Relaxed structures: Pnma Ni2Si(100) on P4/mbm Hf3Ge2(100)

1 cell of Ni2Si(100) on 1 of Hf3Ge2(100), with [010] along [001]; the film is strained by +1.3% and −0.4% in the plane and −0.4% along its normal. The learned potential PET-MAD placed the film on the substrate, for up to three pairs of terminations. DFT then relaxed up to 6 Å on each side of the interface, with the rest of the substrate held and the rest of the film rigid, and the same atoms of each slab alone.

The interface (8 Ge, 12 Hf, 20 Ni and 10 Si atoms), relaxed in r2SCAN+rVV10:
50
Lattice="3.6841 0 0 0 7.0883 0 0 0 40.32" pbc="T T F"
Ge 0 2.689 7.41
Hf 1.841 4.573 7.847
Hf 1.84 1.265 8.813
Ge 0 6.18 9
Hf 0.001 3.55 10.065
Ge 0 0.92 10.931
Hf 1.842 5.891 11.187
Hf 1.842 2.339 12.357
Ge 0 4.47 12.637
Hf 0 0 13.562
Ge 0 2.619 14.488
Hf 1.842 4.749 14.767
Hf 1.842 1.21 15.911
Ge 0 6.159 16.201
Hf 3.684 3.548 17.103
Ge 3.684 0.944 18.058
Hf 1.841 5.889 18.34
Hf 1.841 2.396 19.461
Ge 3.683 4.462 19.728
Hf 3.683 0.054 20.678
Ni 1.841 4.553 21.299
Si 3.683 3.004 21.914
Ni 1.841 1.693 22.084
Si 1.841 6.525 22.527
Ni 3.683 5.186 22.903
Ni 3.683 0.636 23.473
Ni 1.841 3.504 23.804
Si 1.84 1.278 24.66
Ni 1.84 5.961 24.67
Si 3.682 4.674 25.093
Ni 3.682 2.435 25.345
Ni 3.683 7.043 25.919
Ni 1.84 4.041 26.336
Ni 1.839 1.558 27
Si 1.841 6.332 27.152
Si 3.682 2.788 27.594
Ni 3.682 5.103 27.743
Ni 3.681 0.476 28.335
Ni 1.837 3.527 28.793
Ni 1.84 5.976 29.411
Si 1.84 1.201 29.503
Ni 3.681 2.452 30.107
Si 3.683 4.771 30.064
Ni 3.682 7.068 30.738
Ni 1.839 4.039 31.278
Ni 1.84 1.626 31.729
Si 1.842 6.486 32.319
Si 3.683 2.88 32.394
Ni 3.683 5.189 32.412
Ni 3.682 0.636 33.027

The slab of P4/mbm Hf3Ge2(100) alone (8 Ge and 12 Hf atoms), relaxed in r2SCAN+rVV10:
20
Lattice="3.6841 0 0 0 7.0883 0 0 0 26.88" pbc="T T F"
Ge 0 2.689 6.875
Hf 1.841 4.573 7.312
Hf 1.84 1.265 8.277
Ge 0 6.18 8.465
Hf 0.001 3.55 9.53
Ge 0 0.92 10.395
Hf 1.842 5.891 10.652
Hf 1.842 2.339 11.822
Ge 0 4.47 12.101
Hf 0 0 13.027
Ge 0 2.619 13.952
Hf 1.842 4.749 14.232
Hf 1.842 1.212 15.394
Ge 0 6.152 15.669
Hf 0 3.55 16.578
Ge 0 0.943 17.523
Hf 1.842 5.892 17.847
Hf 1.842 2.392 18.953
Ge 0 4.431 19.26
Hf 0.002 0.02 20.027

The strained slab of Pnma Ni2Si(100) alone (20 Ni and 10 Si atoms), relaxed in r2SCAN+rVV10:
30
Lattice="3.6841 0 0 0 7.0883 0 0 0 25.6" pbc="T T F"
Ni 1.836 4.129 7.074
Ni 1.836 1.576 7.718
Si 3.678 2.892 7.709
Si 1.836 6.342 7.701
Ni 3.678 5.126 8.36
Ni 3.678 0.462 8.858
Ni 1.836 3.433 9.394
Ni 1.836 5.948 9.994
Si 1.836 1.184 10.091
Si 3.678 4.651 10.546
Ni 3.678 2.363 10.783
Ni 3.679 6.969 11.336
Ni 1.836 4.024 11.806
Ni 1.835 1.515 12.432
Si 1.837 6.29 12.585
Si 3.678 2.745 13.026
Ni 3.678 5.06 13.176
Ni 3.677 0.434 13.768
Ni 1.833 3.485 14.225
Ni 1.836 5.933 14.843
Si 1.836 1.159 14.936
Ni 3.677 2.41 15.539
Si 3.679 4.729 15.496
Ni 3.678 7.025 16.17
Ni 1.835 3.997 16.71
Ni 1.836 1.584 17.161
Si 3.679 2.837 17.826
Ni 3.679 5.147 17.845
Si 1.838 6.443 17.751
Ni 3.678 0.594 18.459

The interface (8 Ge, 12 Hf, 20 Ni and 10 Si atoms), relaxed in r2SCAN+rVV10:
50
Lattice="3.6841 0 0 0 7.0883 0 0 0 38.4" pbc="T T F"
Ge 0 2.689 6.588
Hf 1.841 4.573 7.025
Hf 1.84 1.265 7.99
Ge 0 6.18 8.178
Hf 0.001 3.55 9.243
Ge 0 0.92 10.108
Hf 1.842 5.891 10.365
Hf 1.842 2.339 11.535
Ge 0 4.47 11.814
Hf 0 0 12.74
Ge 0 2.619 13.665
Hf 1.842 4.749 13.944
Hf 1.842 1.212 15.071
Ge 0 6.163 15.376
Hf 0 3.556 16.309
Ge 0.001 0.95 17.197
Hf 1.843 5.891 17.517
Hf 1.843 2.41 18.664
Ge 0.001 4.461 19.009
Hf 0.001 0.032 19.769
Ni 1.843 5.304 20.5
Ni 0.001 2.586 20.604
Ni 1.843 0.968 21.539
Si 1.843 3.318 21.744
Ni 0.001 4.685 22.211
Si 0.001 7.024 22.462
Ni 0.001 2.19 23.015
Ni 1.843 6.116 23.334
Ni 1.844 3.682 24.01
Si 1.843 1.37 24.174
Si 0.002 4.915 24.529
Ni 0.001 0.161 24.817
Ni 0.002 2.654 25.433
Ni 1.844 5.544 25.805
Ni 1.842 0.974 26.492
Si 1.844 3.288 26.645
Si 0.001 6.832 27.086
Ni 0.001 4.516 27.246
Ni 0 2.057 27.841
Ni 1.841 6.091 28.262
Ni 1.843 3.66 28.938
Si 1.843 1.344 29.027
Ni 0 0.114 29.546
Si 0.001 4.871 29.56
Ni 0.001 2.522 30.325
Ni 1.841 5.718 30.745
Ni 1.842 1.024 31.285
Si 1.843 3.352 31.421
Si 0.001 6.827 31.803
Ni 0 4.54 31.877

The strained slab of Pnma Ni2Si(100) alone (20 Ni and 10 Si atoms), relaxed in r2SCAN+rVV10:
30
Lattice="3.6841 0 0 0 7.0883 0 0 0 25.6" pbc="T T F"
Ni 0.003 2.237 7.196
Ni 1.845 5.605 7.502
Si 1.845 3.324 7.976
Si 0.003 6.842 8.041
Ni 1.845 0.994 8.283
Ni 0.003 4.51 8.696
Ni 0.003 2.06 9.528
Ni 1.845 6.194 9.885
Ni 1.845 3.662 10.356
Si 1.845 1.339 10.665
Si 0.003 4.952 10.929
Ni 0.003 0.136 11.342
Ni 0.003 2.701 11.878
Ni 1.845 5.518 12.287
Ni 1.844 0.976 12.964
Si 1.846 3.29 13.117
Si 0.002 6.834 13.558
Ni 0.003 4.519 13.718
Ni 0.002 2.059 14.313
Ni 1.843 6.094 14.734
Ni 1.845 3.662 15.41
Si 1.844 1.347 15.499
Ni 0.001 0.117 16.018
Si 0.002 4.873 16.032
Ni 0.002 2.525 16.797
Ni 1.843 5.721 17.217
Ni 1.844 1.026 17.757
Si 1.845 3.354 17.893
Ni 0.001 4.543 18.349
Si 0.003 6.829 18.275

The interface (8 Ge, 12 Hf, 20 Ni and 10 Si atoms), relaxed in r2SCAN+rVV10:
50
Lattice="3.6841 0 0 0 7.0883 0 0 0 40.32" pbc="T T F"
Ge 0 2.689 7.371
Hf 1.841 4.573 7.808
Hf 1.84 1.265 8.773
Ge 0 6.18 8.961
Hf 0.001 3.55 10.026
Ge 0 0.92 10.891
Hf 1.842 5.891 11.148
Hf 1.842 2.339 12.318
Ge 0 4.47 12.597
Hf 0 0 13.523
Ge 0 2.619 14.448
Hf 1.842 4.749 14.727
Hf 1.842 1.24 15.915
Ge 0 6.196 16.149
Hf 0 3.558 17.047
Ge 0 1.056 18.124
Hf 1.842 5.975 18.232
Ge 0 4.49 19.524
Hf 1.842 2.448 19.83
Hf 0 6.966 20.638
Ni 0.001 4.378 21.809
Si 0 2.161 21.916
Si 1.843 5.561 22.205
Ni 1.843 0.807 22.407
Ni 1.843 3.241 23.047
Ni 0.001 6.263 23.465
Ni 0.001 1.642 24.14
Si 0.001 3.975 24.249
Si 1.843 0.39 24.662
Ni 1.843 5.179 24.888
Ni 1.843 2.692 25.49
Ni 0.001 6.822 25.917
Ni 0 4.325 26.541
Si 0.001 2.02 26.712
Si 1.842 5.552 27.154
Ni 1.843 0.779 27.303
Ni 1.842 3.236 27.942
Ni 3.683 6.23 28.342
Ni 0.001 1.645 28.945
Si 0.001 3.948 29.18
Si 1.843 0.432 29.582
Ni 1.842 5.193 29.794
Ni 1.843 2.688 30.357
Ni 0 6.765 30.698
Ni 0.002 4.336 31.443
Ni 1.844 0.77 31.965
Si 0.002 2.042 32.031
Si 1.844 5.529 32.156
Ni 1.844 3.26 32.691
Ni 0.001 6.533 33.006

The strained slab of Pnma Ni2Si(100) alone (20 Ni and 10 Si atoms), relaxed in r2SCAN+rVV10:
30
Lattice="3.6841 0 0 0 7.0883 0 0 0 25.6" pbc="T T F"
Si 0.001 1.93 7.228
Ni 0.001 4.268 7.271
Si 1.843 5.492 7.676
Ni 1.843 0.723 7.769
Ni 1.843 3.119 8.321
Ni 0.001 6.312 8.77
Ni 0.001 1.675 9.517
Si 0.001 3.985 9.579
Si 1.843 0.419 10.013
Ni 1.843 5.201 10.206
Ni 1.843 2.744 10.83
Ni 0.001 6.859 11.257
Ni 0 4.359 11.871
Si 0.001 2.053 12.05
Si 1.843 5.588 12.495
Ni 1.843 0.814 12.645
Ni 1.842 3.272 13.284
Ni 3.683 6.266 13.683
Ni 0.001 1.68 14.287
Si 0.001 3.984 14.521
Si 1.843 0.468 14.923
Ni 1.842 5.229 15.135
Ni 1.843 2.723 15.699
Ni 0 6.8 16.04
Ni 0.002 4.372 16.785
Ni 1.844 0.806 17.307
Si 0.003 2.078 17.372
Si 1.844 5.565 17.498
Ni 1.844 3.295 18.033
Ni 0.001 6.569 18.348
